Relaxed structures from a DFT study of interstitial H in amorphous In-Zn oxide (In:Zn = 1:2)

They can include metastable forms and reference structures, such as a clean host or a free molecule. Learned potentials proposed many of the starting structures, and made any amorphous part.

A periodic cell (HIn24O84Zn48, charge +1), relaxed in r2SCAN:
157
Lattice="12.443 0 0 0 12.443 0 0 0 12.443" pbc="T T T"
O 11.515 11.475 0.022
O 8.819 5.997 0.075
O 1.54 6.512 0.132
O 8.938 9.578 0.234
O 3.764 10.777 0.232
Zn 7.665 1.802 0.526
In 3.762 6.105 0.527
In 11.056 9.485 0.613
In 4.341 0.392 0.678
O 2.107 0.307 1.025
O 4.196 8.16 0.989
Zn 0.674 1.67 1.067
O 4.839 2.35 1.226
O 11.11 1.952 1.27
Zn 6.154 7.68 1.299
O 8.44 0.058 1.37
O 0.749 9.641 1.443
O 6.52 10.355 1.434
O 5.805 5.711 1.521
O 11.275 7.534 1.473
O 0.776 3.733 1.69
Zn 3.21 3.257 1.781
In 7.883 5.131 1.875
In 1.014 7.57 1.855
In 10.513 12.409 1.866
O 7.603 2.976 2.129
In 4.439 9.985 2.105
In 8.334 9.616 2.316
Zn 11.352 3.587 2.363
O 7.814 7.613 2.361
O 3.295 5.176 2.458
O 10.356 10.277 2.577
O 9.837 4.843 2.725
Zn 6.76 11.918 2.667
O 4.622 12.039 2.73
O 0.069 0.039 2.894
Zn 5.76 2.564 2.903
Zn 2.191 0.25 2.99
Zn 10.659 6.58 3.021
Zn 1.51 4.782 3.185
Zn 0.6 10.584 3.166
O 2.576 2.109 3.257
O 0.127 6.161 3.305
O 2.345 7.782 3.482
Zn 8.497 1.919 3.569
In 5.069 5.482 3.562
O 5.147 8.975 3.732
O 6.689 1.04 3.84
O 9.907 0.623 3.95
O 7.191 5.37 4.007
O 7.737 10.733 4.024
O 2.433 11.047 4.143
O 11.406 3.177 4.291
Zn 7.981 7.131 4.287
Zn 10.581 9.434 4.404
O 5.013 3.527 4.461
O 9.957 7.535 4.545
O 0.036 9.299 4.483
In 11.914 1.12 4.609
Zn 9.581 4.151 4.571
H 6.389 0.761 4.717
Zn 4.068 12.117 4.695
In 0.78 7.379 4.867
In 3.688 8.287 5.01
O 1.865 4.716 5.107
Zn 6.307 9.788 5.098
Zn 8.966 11.786 5.129
In 2.912 2.752 5.184
O 8.277 2.909 5.252
O 4.663 6.395 5.453
Zn 6.648 3.975 5.625
O 7.314 8.209 5.717
Zn 1.34 10.318 5.769
O 5.515 11.462 5.837
O 0.08 11.877 5.82
O 0.837 2.154 5.91
In 12.357 4.18 5.971
O 9.974 10.325 6.013
O 3.425 0.897 6.147
O 10.254 4.85 6.222
Zn 10.513 6.772 6.305
O 1.941 8.453 6.306
Zn 3.309 5.391 6.435
O 0.018 6.343 6.508
Zn 6.263 6.94 6.736
O 4.714 8.998 6.678
Zn 8.625 9.135 6.812
O 8.545 0.102 6.94
Zn 8.111 1.968 6.954
O 3.217 3.608 7.149
In 1.35 0.541 7.224
O 7.251 5.232 7.152
Zn 11.174 11.34 7.165
O 6.253 2.644 7.339
Zn 6.746 11.969 7.279
In 4.223 10.841 7.527
O 2.123 11.015 7.625
Zn 9.112 4.476 7.735
O 9.633 7.712 7.695
Zn 1.321 7.255 7.774
In 4.351 1.961 7.975
O 7.517 10.256 8
O 12.242 3.701 8.079
O 3.084 6.447 8.078
O 11.86 0.408 8.24
Zn 4.253 7.965 8.321
O 9.165 2.639 8.442
O 5.241 0.04 8.495
Zn 11.111 2.163 8.528
Zn 1.731 3.426 8.515
Zn 6.319 4.136 8.638
O 6.165 7.506 8.708
O 2.34 1.603 8.76
Zn 8.907 11.329 8.771
Zn 8.196 6.683 8.88
O 10.765 10.502 9.022
O 0.083 7.292 9.25
O 3.939 9.625 9.325
O 9.801 5.396 9.388
In 10.609 8.437 9.448
In 11.874 5.243 9.5
Zn 6.9 9.213 9.533
Zn 2.058 10.342 9.502
O 4.607 3.669 9.593
Zn 3.397 5.313 9.701
O 1.508 4.766 9.949
O 7.171 5.202 9.994
O 8.597 8.241 10.07
Zn 8.904 1.659 10.193
O 10.901 1.643 10.418
In 11.466 12.09 10.378
Zn 5.418 12.314 10.43
O 1.159 11.801 10.525
O 8.802 12.179 10.463
Zn 1.988 1.169 10.644
Zn 5.942 6.507 10.555
O 6.115 10.493 10.783
O 4.056 6.702 10.918
Zn 8.732 4.685 11.004
O 3.905 1.029 11.105
Zn 0.877 7.703 11.083
O 1.998 9.239 11.136
Zn 4.367 2.905 11.377
O 11.348 8.131 11.406
In 4.389 9.093 11.411
O 11.506 4.75 11.62
O 0.862 2.308 11.677
O 8.749 2.882 11.712
O 6.349 7.942 11.797
Zn 8.305 7.851 11.942
Zn 10.867 2.777 11.951
O 6.361 0.542 12.107
In 1.157 4.348 12.066
In 7.648 11.248 12.106
O 3.25 4.132 12.351
Zn 10.772 6.388 12.423
In 1.575 10.944 12.438

A periodic cell (HIn24O84Zn48, charge +1), relaxed in HSE06:
157
Lattice="12.443 0 0 0 12.443 0 0 0 12.443" pbc="T T T"
In 1.602 10.927 0
O 11.487 11.472 0.014
O 8.82 5.995 0.091
O 1.538 6.522 0.143
O 8.936 9.59 0.23
O 3.773 10.774 0.233
Zn 7.678 1.799 0.523
In 3.756 6.116 0.532
In 11.048 9.491 0.607
In 4.336 0.396 0.684
O 2.102 0.294 1.02
Zn 0.671 1.667 1.046
O 4.211 8.163 0.981
O 4.819 2.347 1.233
O 11.113 1.949 1.268
Zn 6.164 7.663 1.289
O 8.448 0.057 1.371
O 0.742 9.647 1.431
O 6.53 10.357 1.429
O 5.814 5.707 1.532
O 11.279 7.546 1.465
O 0.789 3.739 1.688
Zn 3.205 3.272 1.784
In 7.887 5.122 1.891
In 1.007 7.583 1.85
In 10.512 12.41 1.864
O 7.604 2.98 2.126
In 4.471 9.988 2.087
In 8.336 9.631 2.303
Zn 11.367 3.576 2.373
O 7.817 7.641 2.36
O 3.306 5.193 2.459
O 10.348 10.281 2.568
O 9.841 4.842 2.73
Zn 6.763 11.92 2.665
O 4.627 12.031 2.719
O 0.056 0.046 2.897
Zn 5.759 2.561 2.898
Zn 2.176 0.268 2.983
Zn 10.663 6.583 3.01
Zn 1.518 4.807 3.185
Zn 0.604 10.59 3.157
O 2.582 2.116 3.266
O 0.136 6.184 3.298
O 2.327 7.803 3.478
Zn 8.489 1.914 3.574
In 5.078 5.472 3.562
O 5.111 8.999 3.739
O 6.683 1.04 3.841
O 9.911 0.623 3.951
O 7.193 5.385 3.999
O 7.736 10.729 4.015
O 2.415 11.082 4.144
O 11.415 3.168 4.3
Zn 7.986 7.148 4.277
Zn 10.576 9.439 4.404
O 5.02 3.535 4.455
O 9.965 7.535 4.542
O 0.03 9.318 4.481
In 11.911 1.115 4.611
Zn 9.597 4.151 4.581
H 6.391 0.765 4.716
Zn 4.067 12.105 4.696
In 0.767 7.41 4.854
In 3.68 8.274 5.008
O 1.858 4.692 5.108
Zn 6.299 9.785 5.087
Zn 8.961 11.784 5.131
In 2.897 2.747 5.187
O 8.283 2.913 5.25
O 4.654 6.392 5.437
Zn 6.653 3.97 5.625
O 7.314 8.213 5.715
Zn 1.347 10.333 5.76
O 0.077 11.888 5.831
O 0.825 2.143 5.914
O 5.499 11.445 5.852
In 12.362 4.175 5.973
O 9.972 10.33 6.017
O 3.424 0.909 6.14
O 10.274 4.848 6.228
Zn 10.519 6.77 6.304
O 1.932 8.458 6.291
Zn 3.305 5.383 6.431
O 0.028 6.346 6.475
Zn 6.271 6.938 6.73
O 4.689 8.988 6.677
Zn 8.629 9.13 6.818
O 8.52 0.098 6.937
Zn 8.108 1.966 6.954
O 3.218 3.599 7.14
In 1.355 0.541 7.222
O 7.257 5.227 7.158
Zn 11.181 11.336 7.174
O 6.247 2.632 7.347
Zn 6.733 11.948 7.292
In 4.222 10.823 7.533
O 2.137 11.024 7.625
Zn 9.13 4.464 7.738
O 9.649 7.713 7.701
Zn 1.308 7.244 7.757
In 4.347 1.952 7.957
O 7.523 10.247 8.012
O 12.246 3.708 8.08
O 3.072 6.444 8.072
O 11.884 0.396 8.256
Zn 4.249 7.959 8.322
O 9.183 2.625 8.43
O 5.221 0.03 8.498
Zn 11.128 2.152 8.537
Zn 1.736 3.422 8.515
Zn 6.308 4.133 8.639
O 6.16 7.498 8.703
O 2.345 1.598 8.753
Zn 8.903 11.328 8.786
Zn 8.201 6.67 8.888
O 10.76 10.504 9.042
O 0.071 7.282 9.246
O 3.942 9.619 9.333
O 9.811 5.386 9.39
In 11.877 5.238 9.507
In 10.605 8.437 9.45
Zn 6.902 9.202 9.538
Zn 2.072 10.352 9.509
O 4.595 3.671 9.587
Zn 3.385 5.323 9.71
O 1.501 4.762 9.954
O 7.17 5.196 9.996
O 8.604 8.227 10.068
Zn 8.909 1.657 10.187
O 10.901 1.61 10.422
In 11.494 12.079 10.381
Zn 5.414 12.309 10.438
O 1.167 11.793 10.55
O 8.729 12.19 10.458
Zn 1.996 1.163 10.641
Zn 5.945 6.51 10.552
O 6.111 10.484 10.792
O 4.061 6.699 10.93
Zn 8.724 4.69 11.014
O 3.908 1.032 11.12
Zn 0.873 7.711 11.083
O 2.005 9.238 11.139
Zn 4.355 2.913 11.374
O 11.343 8.142 11.401
In 4.401 9.092 11.414
O 11.519 4.752 11.618
O 0.873 2.319 11.669
O 8.759 2.879 11.705
O 6.355 7.941 11.791
Zn 10.869 2.765 11.944
Zn 8.309 7.858 11.943
O 6.348 0.534 12.135
In 1.16 4.351 12.069
In 7.638 11.254 12.107
O 3.248 4.153 12.351
Zn 10.773 6.391 12.42

A periodic cell (HIn24O84Zn48, charge -1), relaxed in r2SCAN:
157
Lattice="12.443 0 0 0 12.443 0 0 0 12.443" pbc="T T T"
In 1.651 10.932 0.028
O 11.494 11.462 0.024
O 8.834 5.983 0.076
O 1.549 6.527 0.153
O 8.968 9.534 0.206
O 3.852 10.746 0.164
Zn 7.732 1.82 0.529
In 3.758 6.105 0.554
In 11.082 9.475 0.61
In 4.401 0.379 0.655
O 4.221 8.155 0.984
O 2.229 0.187 1.158
O 8.528 0.055 1.277
O 4.814 2.354 1.262
Zn 6.169 7.655 1.274
O 11.12 1.972 1.377
O 0.751 9.614 1.422
O 6.598 10.368 1.408
Zn 0.822 1.631 1.473
O 5.804 5.711 1.536
O 11.271 7.514 1.482
O 0.685 3.935 1.738
Zn 3.206 3.246 1.855
In 7.893 5.159 1.9
In 0.997 7.556 1.885
In 10.551 12.407 1.88
O 7.664 3.03 2.102
In 4.529 9.975 2.076
In 8.358 9.567 2.3
Zn 11.323 3.628 2.397
O 7.829 7.572 2.354
O 3.303 5.172 2.481
O 10.347 10.255 2.552
O 4.668 11.993 2.643
Zn 6.956 11.961 2.565
O 9.826 4.88 2.788
O 0.042 0.029 2.851
Zn 5.846 2.592 2.895
Zn 10.646 6.612 3.057
Zn 0.726 10.633 3.133
Zn 2.711 0.133 3.164
O 2.213 2.094 3.158
Zn 1.516 4.828 3.235
O 0.096 6.192 3.386
O 2.351 7.71 3.493
Zn 8.466 1.891 3.623
In 5.061 5.55 3.594
O 6.727 1.022 3.705
O 5.217 8.912 3.695
O 9.91 0.615 3.982
O 7.184 5.404 4.041
O 7.774 10.693 4.007
O 2.454 10.864 4.111
H 4.029 1.342 4.309
O 11.409 3.157 4.33
Zn 7.97 7.155 4.313
O 5.032 3.6 4.439
O 0.032 9.327 4.44
Zn 10.59 9.484 4.381
Zn 5.154 0.289 4.59
In 11.967 1.103 4.581
Zn 9.578 4.121 4.597
O 9.936 7.574 4.571
In 0.763 7.432 4.895
In 3.65 8.43 4.959
O 1.905 4.629 5.121
Zn 6.301 9.801 5.096
In 2.895 2.598 5.204
Zn 8.924 11.803 5.153
O 8.26 2.914 5.299
O 4.626 6.48 5.48
Zn 6.624 3.969 5.633
Zn 1.337 10.356 5.749
O 7.28 8.212 5.751
O 0.087 11.902 5.834
O 5.674 11.498 5.888
O 0.868 2.123 5.95
In 12.384 4.165 5.966
O 9.972 10.328 6.007
O 10.27 4.846 6.228
Zn 10.542 6.758 6.293
O 1.919 8.464 6.316
Zn 3.317 5.366 6.42
O 0.046 6.32 6.519
O 3.348 0.726 6.619
O 4.601 9.22 6.625
Zn 6.232 6.905 6.732
Zn 8.65 9.11 6.792
O 8.575 0.097 6.993
Zn 8.041 1.937 6.987
O 3.224 3.571 7.145
Zn 11.194 11.31 7.148
O 7.273 5.24 7.177
In 4.055 11.144 7.321
In 1.304 0.541 7.369
O 6.213 2.658 7.381
Zn 6.786 11.911 7.418
Zn 9.133 4.445 7.729
O 9.658 7.689 7.683
O 1.96 10.949 7.69
Zn 1.345 7.256 7.78
O 7.616 10.22 8.037
In 4.306 1.966 8.145
O 12.238 3.71 8.079
O 3.126 6.48 8.069
Zn 4.221 8.124 8.216
O 11.789 0.388 8.26
O 9.166 2.619 8.446
Zn 11.111 2.169 8.523
Zn 1.729 3.469 8.507
O 5.284 0.052 8.556
Zn 6.33 4.127 8.663
O 6.108 7.517 8.672
Zn 8.202 6.648 8.842
Zn 8.999 11.333 8.753
O 2.221 1.678 8.944
O 10.827 10.455 9.02
O 0.102 7.274 9.255
O 3.97 9.705 9.326
O 9.81 5.377 9.385
In 10.618 8.406 9.445
In 11.883 5.235 9.521
Zn 6.903 9.187 9.51
Zn 2.08 10.327 9.527
O 4.602 3.689 9.641
Zn 3.383 5.354 9.699
O 1.511 4.756 9.995
O 7.183 5.204 10.004
O 8.6 8.185 10.043
Zn 8.992 1.668 10.224
O 11.005 1.67 10.429
In 11.47 12.068 10.404
Zn 5.926 6.51 10.509
O 8.947 12.172 10.46
Zn 5.423 12.262 10.457
O 1.172 11.805 10.582
Zn 1.932 1.201 10.805
O 6.207 10.483 10.776
O 4.056 6.694 10.945
Zn 8.762 4.662 11.01
O 3.913 1.044 11.115
Zn 0.882 7.695 11.098
O 2.008 9.221 11.146
Zn 4.36 2.916 11.433
O 11.352 8.097 11.408
In 4.4 9.068 11.365
O 11.524 4.738 11.616
O 8.801 2.873 11.712
O 6.362 7.921 11.775
Zn 8.319 7.822 11.917
O 0.872 2.256 11.992
Zn 11.076 2.68 12.029
O 6.413 0.548 12.097
In 1.153 4.344 12.137
In 7.727 11.243 12.067
O 3.241 4.134 12.397
Zn 10.787 6.36 12.438

A periodic cell (HIn24O84Zn48, charge -1), relaxed in HSE06:
157
Lattice="12.443 0 0 0 12.443 0 0 0 12.443" pbc="T T T"
In 1.677 10.915 0.033
O 11.451 11.46 0.018
O 8.835 5.985 0.09
O 1.553 6.538 0.166
O 8.964 9.546 0.202
O 3.862 10.74 0.17
Zn 7.74 1.825 0.525
In 3.758 6.111 0.563
In 11.072 9.482 0.606
In 4.4 0.382 0.66
O 4.235 8.157 0.982
O 2.226 0.174 1.148
O 8.534 0.056 1.273
O 4.8 2.348 1.269
Zn 6.177 7.644 1.266
O 11.126 1.97 1.377
O 0.741 9.625 1.413
O 6.604 10.376 1.405
Zn 0.822 1.623 1.474
O 5.817 5.711 1.546
O 11.277 7.528 1.472
O 0.698 3.948 1.74
Zn 3.206 3.257 1.861
In 7.901 5.156 1.912
In 0.994 7.576 1.879
In 10.549 12.411 1.876
O 7.669 3.039 2.098
In 4.556 9.981 2.067
O 7.833 7.601 2.348
In 8.358 9.584 2.284
Zn 11.339 3.619 2.408
O 3.321 5.188 2.486
O 10.337 10.259 2.545
O 4.66 11.992 2.637
Zn 6.969 11.967 2.557
O 9.835 4.881 2.789
O 0.023 0.038 2.855
Zn 5.85 2.589 2.888
Zn 10.656 6.615 3.045
Zn 0.719 10.64 3.129
Zn 2.709 0.137 3.154
O 2.211 2.093 3.159
Zn 1.528 4.856 3.236
O 0.111 6.22 3.372
O 2.336 7.738 3.489
Zn 8.462 1.891 3.625
In 5.083 5.539 3.592
O 6.73 1.021 3.697
O 5.186 8.929 3.699
O 9.91 0.612 3.984
O 7.2 5.424 4.03
O 7.775 10.688 3.997
O 2.431 10.892 4.114
H 4.047 1.391 4.316
O 11.413 3.149 4.34
Zn 7.979 7.177 4.301
O 5.063 3.613 4.429
O 0.02 9.342 4.441
Zn 10.579 9.489 4.38
Zn 5.16 0.292 4.58
In 11.955 1.095 4.584
Zn 9.59 4.129 4.604
O 9.947 7.572 4.567
In 0.752 7.461 4.88
In 3.647 8.407 4.963
O 1.895 4.601 5.121
Zn 6.295 9.801 5.08
In 2.856 2.576 5.21
Zn 8.917 11.801 5.156
O 8.272 2.916 5.298
O 4.625 6.472 5.468
Zn 6.635 3.96 5.634
O 7.278 8.216 5.749
Zn 1.34 10.366 5.738
O 0.08 11.909 5.844
O 5.661 11.494 5.883
O 0.845 2.111 5.958
In 12.384 4.16 5.968
O 9.965 10.331 6.011
O 10.287 4.844 6.234
Zn 10.546 6.757 6.292
O 1.91 8.466 6.303
Zn 3.313 5.352 6.412
O 0.054 6.323 6.483
O 3.328 0.729 6.611
O 4.566 9.23 6.623
Zn 6.247 6.896 6.726
Zn 8.651 9.103 6.802
O 8.544 0.088 6.998
Zn 8.045 1.935 6.987
O 3.216 3.553 7.133
O 7.28 5.229 7.183
Zn 11.203 11.297 7.154
In 4.039 11.158 7.287
In 1.298 0.536 7.372
O 6.211 2.641 7.393
Zn 6.765 11.881 7.423
Zn 9.153 4.433 7.735
O 9.67 7.686 7.689
O 1.972 10.957 7.698
Zn 1.332 7.242 7.762
O 7.618 10.212 8.048
In 4.299 1.961 8.127
O 12.241 3.718 8.081
O 3.116 6.475 8.058
Zn 4.22 8.127 8.216
O 11.8 0.373 8.274
O 9.184 2.606 8.437
Zn 11.127 2.158 8.531
Zn 1.731 3.456 8.515
O 5.251 0.039 8.551
Zn 6.322 4.119 8.667
O 6.103 7.51 8.665
Zn 8.994 11.337 8.755
O 2.222 1.664 8.941
Zn 8.21 6.632 8.854
O 10.821 10.449 9.03
O 0.09 7.261 9.251
O 9.822 5.365 9.39
In 10.614 8.404 9.446
O 3.973 9.676 9.362
In 11.888 5.229 9.531
Zn 6.903 9.178 9.516
Zn 2.104 10.339 9.542
O 4.588 3.681 9.629
Zn 3.372 5.363 9.704
O 1.509 4.749 10.001
O 7.18 5.198 10.005
O 8.607 8.171 10.042
Zn 9.005 1.668 10.223
O 11.012 1.646 10.433
In 11.47 12.053 10.409
Zn 5.93 6.517 10.504
O 8.926 12.175 10.459
Zn 5.408 12.251 10.458
O 1.164 11.794 10.609
Zn 1.928 1.189 10.809
O 6.216 10.486 10.782
Zn 8.754 4.664 11.021
O 4.064 6.68 10.961
O 3.908 1.041 11.132
Zn 0.875 7.704 11.1
O 2.006 9.221 11.159
Zn 4.343 2.919 11.427
O 11.345 8.109 11.402
In 4.409 9.062 11.378
O 11.544 4.746 11.617
O 8.797 2.87 11.701
O 6.364 7.926 11.769
Zn 8.32 7.831 11.917
O 0.88 2.272 11.993
Zn 11.12 2.666 12.022
O 6.404 0.542 12.11
In 1.162 4.355 12.147
In 7.725 11.255 12.063
O 3.243 4.149 12.402
Zn 10.786 6.366 12.434

A periodic cell (HIn24O84Zn48, charge +1), relaxed in r2SCAN:
157
Lattice="12.443 0 0 0 12.443 0 0 0 12.443" pbc="T T T"
O 8.819 6.026 0.075
O 1.53 6.524 0.125
O 8.97 9.627 0.221
O 3.716 10.743 0.324
Zn 7.688 1.887 0.492
In 3.775 6.137 0.565
In 11.064 9.483 0.59
In 4.381 0.307 0.692
O 2.113 0.281 1.096
Zn 0.751 1.669 1.132
O 4.065 8.209 1.061
O 11.178 2.014 1.22
O 4.718 2.326 1.165
O 0.719 9.631 1.381
O 6.645 10.484 1.425
O 11.249 7.541 1.482
Zn 6.028 7.906 1.497
O 5.78 5.864 1.577
In 10.575 0.022 1.7
O 0.842 3.75 1.698
O 8.548 0.468 1.758
Zn 3.117 3.242 1.778
In 0.996 7.575 1.84
In 7.858 5.229 1.867
O 7.454 3.132 2.014
Zn 11.384 3.616 2.34
In 8.37 9.673 2.327
O 7.807 7.677 2.388
In 3.828 9.938 2.382
O 3.303 5.148 2.476
O 10.376 10.353 2.563
O 9.842 4.839 2.7
Zn 6.621 11.888 2.744
O 12.374 0.056 2.83
Zn 5.689 2.573 2.823
O 4.507 11.997 2.757
Zn 10.653 6.573 3.028
Zn 2.545 0.177 3.084
Zn 0.467 10.625 3.085
Zn 1.526 4.811 3.213
Zn 8.221 1.774 3.34
O 2.495 2.075 3.305
O 0.136 6.173 3.295
O 2.371 7.826 3.456
In 5.085 5.47 3.571
O 5.13 8.938 3.676
O 6.441 1.035 3.809
O 2.345 10.801 3.808
O 7.221 5.362 4.032
O 7.743 10.733 4.066
O 11.481 3.171 4.268
Zn 7.991 7.134 4.3
O 0.002 9.287 4.432
Zn 10.558 9.435 4.399
O 9.978 0.738 4.516
O 5.01 3.528 4.451
Zn 9.571 4.092 4.509
In 12.143 1.148 4.566
O 9.957 7.535 4.55
Zn 4.925 0.338 4.805
In 0.775 7.399 4.85
H 9.642 1.51 5.018
O 8.313 2.76 5.118
O 1.877 4.748 5.135
In 3.733 8.204 5.051
Zn 6.294 9.741 5.056
In 2.951 2.801 5.196
Zn 8.857 11.714 5.28
O 4.693 6.344 5.479
Zn 6.694 3.936 5.589
Zn 1.41 10.287 5.631
O 7.321 8.202 5.734
O 0.234 11.86 5.763
O 5.582 11.348 5.937
O 0.921 2.167 5.961
In 12.36 4.199 5.962
O 10.001 10.296 6.044
O 3.614 0.982 6.11
O 10.233 4.821 6.168
Zn 10.492 6.751 6.305
O 1.95 8.447 6.277
Zn 3.323 5.402 6.49
O 0.002 6.36 6.493
O 4.73 8.9 6.724
Zn 6.275 6.945 6.778
Zn 8.631 9.106 6.845
Zn 8.06 1.951 6.943
O 8.548 0.096 7.063
Zn 11.246 11.333 7.092
In 1.413 0.514 7.234
O 3.239 3.628 7.185
O 7.267 5.22 7.151
O 6.271 2.685 7.326
Zn 6.766 11.918 7.38
In 4.249 10.789 7.509
O 2.171 11.001 7.595
Zn 9.12 4.48 7.722
O 9.63 7.679 7.722
Zn 1.319 7.256 7.765
In 4.386 1.984 8.003
O 12.244 3.711 8.059
O 3.07 6.445 8.125
O 7.572 10.221 8.065
O 11.886 0.396 8.163
O 9.181 2.628 8.387
Zn 4.257 7.936 8.416
O 5.24 0.045 8.507
Zn 11.121 2.152 8.453
Zn 1.734 3.424 8.501
Zn 6.324 4.169 8.659
O 2.366 1.601 8.759
O 6.18 7.487 8.76
Zn 8.963 11.325 8.805
Zn 8.2 6.675 8.928
O 10.807 10.496 9.008
O 0.083 7.295 9.242
O 3.96 9.629 9.349
O 9.805 5.375 9.384
In 11.883 5.247 9.493
In 10.602 8.437 9.461
Zn 2.09 10.348 9.487
O 4.639 3.64 9.641
Zn 6.888 9.197 9.563
Zn 3.414 5.291 9.765
O 1.511 4.753 9.941
O 7.164 5.22 10.044
O 8.593 8.234 10.122
Zn 8.942 1.654 10.154
O 10.944 1.635 10.35
In 11.518 12.09 10.314
Zn 5.413 12.325 10.43
O 1.193 11.829 10.492
O 8.814 12.178 10.507
Zn 2.023 1.198 10.655
Zn 5.971 6.545 10.657
O 6.08 10.501 10.782
O 4.068 6.73 10.942
Zn 8.748 4.689 11.017
O 3.93 0.998 11.132
Zn 0.889 7.713 11.073
O 1.983 9.266 11.124
O 11.357 8.122 11.404
Zn 4.402 2.886 11.464
In 4.363 9.117 11.49
O 11.525 4.764 11.612
O 0.89 2.309 11.708
O 8.811 2.876 11.664
Zn 10.958 2.774 11.885
O 6.306 7.994 11.925
Zn 8.259 7.877 12.006
O 6.431 0.546 12.148
In 1.176 4.365 12.06
In 7.609 11.209 12.072
O 3.265 4.191 12.323
Zn 10.773 6.395 12.419
In 1.561 10.986 12.42
O 11.523 11.484 12.405

A periodic cell (HIn24O84Zn48, charge +1), relaxed in HSE06:
157
Lattice="12.443 0 0 0 12.443 0 0 0 12.443" pbc="T T T"
O 8.816 6.019 0.092
O 1.525 6.535 0.139
O 8.958 9.633 0.216
O 3.725 10.743 0.318
Zn 7.707 1.88 0.497
In 3.769 6.149 0.576
In 11.046 9.485 0.586
In 4.382 0.314 0.685
O 2.103 0.266 1.085
Zn 0.752 1.668 1.112
O 4.077 8.217 1.059
O 11.192 2.012 1.217
O 4.691 2.327 1.162
O 0.7 9.632 1.36
O 6.657 10.505 1.422
O 11.249 7.549 1.474
Zn 6.037 7.888 1.478
O 5.783 5.864 1.587
In 10.582 0.023 1.694
O 0.864 3.755 1.696
O 8.576 0.496 1.788
Zn 3.103 3.256 1.782
In 0.982 7.588 1.84
In 7.856 5.22 1.88
O 7.44 3.141 2.006
Zn 11.403 3.606 2.348
In 8.361 9.692 2.318
O 7.808 7.705 2.385
In 3.864 9.958 2.37
O 3.314 5.159 2.477
O 10.358 10.351 2.551
O 9.843 4.833 2.704
O 4.518 12.005 2.732
O 12.354 0.057 2.846
Zn 5.676 2.573 2.811
Zn 6.626 11.9 2.751
Zn 10.65 6.573 3.018
Zn 2.562 0.18 3.065
Zn 0.476 10.631 3.064
Zn 1.536 4.842 3.215
Zn 8.21 1.793 3.341
O 2.507 2.072 3.316
O 0.135 6.189 3.291
O 2.352 7.809 3.457
In 5.088 5.466 3.573
O 5.106 8.952 3.686
O 6.436 1.049 3.809
O 2.356 10.795 3.774
O 7.216 5.377 4.024
O 7.741 10.733 4.067
O 11.499 3.169 4.275
Zn 7.991 7.152 4.288
O 5.01 3.538 4.445
O 0 9.299 4.415
Zn 10.556 9.439 4.393
Zn 9.599 4.086 4.519
O 9.962 7.535 4.547
O 9.996 0.741 4.568
In 12.137 1.142 4.578
Zn 4.956 0.358 4.841
In 0.76 7.421 4.838
H 9.633 1.519 5.034
In 3.718 8.2 5.04
O 8.326 2.76 5.12
O 1.871 4.724 5.137
Zn 6.285 9.739 5.059
In 2.94 2.797 5.198
Zn 8.859 11.714 5.289
O 4.68 6.349 5.466
Zn 6.699 3.927 5.584
Zn 1.418 10.294 5.604
O 7.319 8.202 5.735
O 0.249 11.863 5.771
O 0.914 2.153 5.967
In 12.369 4.195 5.966
O 10.003 10.295 6.046
O 5.575 11.345 5.953
O 3.622 1.001 6.11
O 10.255 4.816 6.176
Zn 10.498 6.747 6.301
O 1.94 8.455 6.26
Zn 3.319 5.398 6.486
O 0.012 6.362 6.466
O 4.701 8.909 6.71
Zn 6.284 6.931 6.766
Zn 8.637 9.096 6.848
Zn 8.058 1.945 6.95
O 8.523 0.086 7.073
Zn 11.261 11.323 7.091
In 1.412 0.514 7.24
O 3.237 3.622 7.179
O 7.279 5.21 7.157
O 6.266 2.675 7.332
Zn 6.755 11.891 7.408
In 4.241 10.784 7.511
O 2.182 11.017 7.601
Zn 9.142 4.465 7.726
O 9.644 7.675 7.727
Zn 1.306 7.251 7.751
In 4.38 1.985 7.996
O 12.246 3.715 8.061
O 3.059 6.448 8.119
O 7.582 10.205 8.076
O 11.9 0.38 8.174
O 9.195 2.613 8.383
Zn 4.255 7.939 8.398
O 5.22 0.042 8.509
Zn 11.134 2.139 8.465
Zn 1.737 3.423 8.502
Zn 6.319 4.165 8.659
O 6.171 7.475 8.748
O 2.366 1.598 8.755
Zn 8.966 11.322 8.809
Zn 8.204 6.659 8.932
O 10.807 10.491 9.026
O 0.07 7.286 9.241
O 3.96 9.625 9.349
O 9.815 5.363 9.389
In 11.886 5.243 9.499
In 10.595 8.432 9.463
Zn 2.104 10.36 9.494
O 4.63 3.642 9.636
Zn 6.889 9.18 9.564
Zn 3.402 5.305 9.774
O 1.504 4.753 9.944
O 7.162 5.215 10.047
O 8.597 8.214 10.122
Zn 8.946 1.645 10.156
In 11.534 12.073 10.318
O 10.945 1.599 10.357
Zn 5.405 12.321 10.431
O 1.192 11.82 10.517
O 8.753 12.178 10.498
Zn 5.967 6.548 10.648
Zn 2.026 1.191 10.654
O 6.068 10.491 10.781
Zn 8.741 4.688 11.026
O 4.069 6.732 10.957
O 3.931 1.002 11.141
Zn 0.881 7.723 11.077
O 1.993 9.265 11.126
O 11.349 8.132 11.4
Zn 4.391 2.897 11.466
In 4.364 9.112 11.49
O 11.539 4.767 11.61
O 0.9 2.325 11.7
O 8.822 2.871 11.661
Zn 10.97 2.764 11.877
O 6.307 7.998 11.912
Zn 8.26 7.876 12.009
In 1.182 4.373 12.063
In 7.587 11.198 12.058
O 6.426 0.537 12.168
O 3.264 4.218 12.318
Zn 10.771 6.396 12.415
In 1.584 10.966 12.424
O 11.483 11.48 12.4
